Relaxed crystal structures

NaCo3O6 (C2), relaxed in r2SCAN+U:
{"group": "C2", "cell": {"a": 4.862, "b": 8.382, "c": 5.793, "beta": 105.8}, "sites": [["Na", "2a", 0, 0, 0], ["Co", "2b", 0, 0.1714, 0.5], ["Co", "2b", 0, 0.5039, 0.5], ["Co", "2b", 0, 0.8369, 0.5], ["O", "4c", 0.2213, 0.006, 0.6714], ["O", "4c", 0.2212, 0.3387, 0.6728], ["O", "4c", 0.2253, 0.6677, 0.6723]]}

Cd3ReO6 (P21/c), relaxed in r2SCAN:
{"group": "P2_1/c", "cell": {"a": 5.55, "b": 5.583, "c": 9.791, "beta": 124.83}, "sites": [["Cd", "2a", 0, 0, 0], ["Cd", "4e", 0.2418, 0.0448, 0.7413], ["Re", "2d", 0.5, 0, 0.5], ["O", "4e", 0.1619, 0.0685, 0.2728], ["O", "4e", 0.2546, 0.6658, 0.0517], ["O", "4e", 0.4231, 0.215, 0.0675]]}
